Crystal record: AuZnInSe3 (Cm)

AuZnInSe3 was modelled from AgZnInSe3 (Cm; itself a constructed crystal) by replacing Ag by Au.

PBEsol: plane-wave DFT (VASP), gave the structure
HSE06: hybrid DFT (VASP), at the PBEsol geometry
MACE-MPA-0+D3(BJ): machine-learned potential, relaxed for itself
PBEsol0: hybrid DFT (VASP), at the PBEsol geometry

Computing times, on virtual CPUs of a shared AMD EPYC server
Method | k-points | One run
PBEsol (VASP) | 7×5×7 | 4 min on 1 CPU
PBEsol0 (VASP) | 4×3×4 | 5.3 min on 16 CPUs
HSE06 (VASP) | 4×3×4 | 5.2 min on 16 CPUs
MACE-MPA-0+D3(BJ) | n/a | under 1 s on 1 CPU
One run is the wall time to compute the 6-atom cell from scratch, at fixed geometry with those k-points, plus any analysis of its bands, orbitals and charges, which differs between methods.

PBEsol0 is a global hybrid on PBEsol.

The crystal is monoclinic (Cm). Its primitive cell in extended XYZ format, in Å:
6
Lattice="0 4.1728 0 -2.5298 0 5.3328 6.871 -2.0864 -0.0057" pbc="T T T"
Zn 0.504 2.086 3.525
Se 4.302 2.086 0.319
Se -1.868 2.086 3.994
Se 1.088 0 2.332
Au -2.487 0 5.329
In 3.645 0 1.796

Zn has 4 Se at 2.42 to 2.48 Å; In has 4 Se at 2.58 to 2.64 Å; Au has 4 Se at 2.55 to 2.63 Å.

Band gap (eV): PBEsol gives 0.00, HSE06 gives 0.18, PBEsol0 gives 0.67
Formation energy (eV/atom): PBEsol gives −0.374, MACE-MPA-0+D3(BJ) gives −0.391
Volume per atom (Å³): PBEsol gives 25.47, MACE-MPA-0+D3(BJ) gives 25.84
Highest TO phonon at Γ (cm⁻¹): PBEsol gives 226, MACE-MPA-0+D3(BJ) gives 223

It has no band gap in PBEsol.

At 0 K, PBEsol finds a vibration that is very soft or unstable.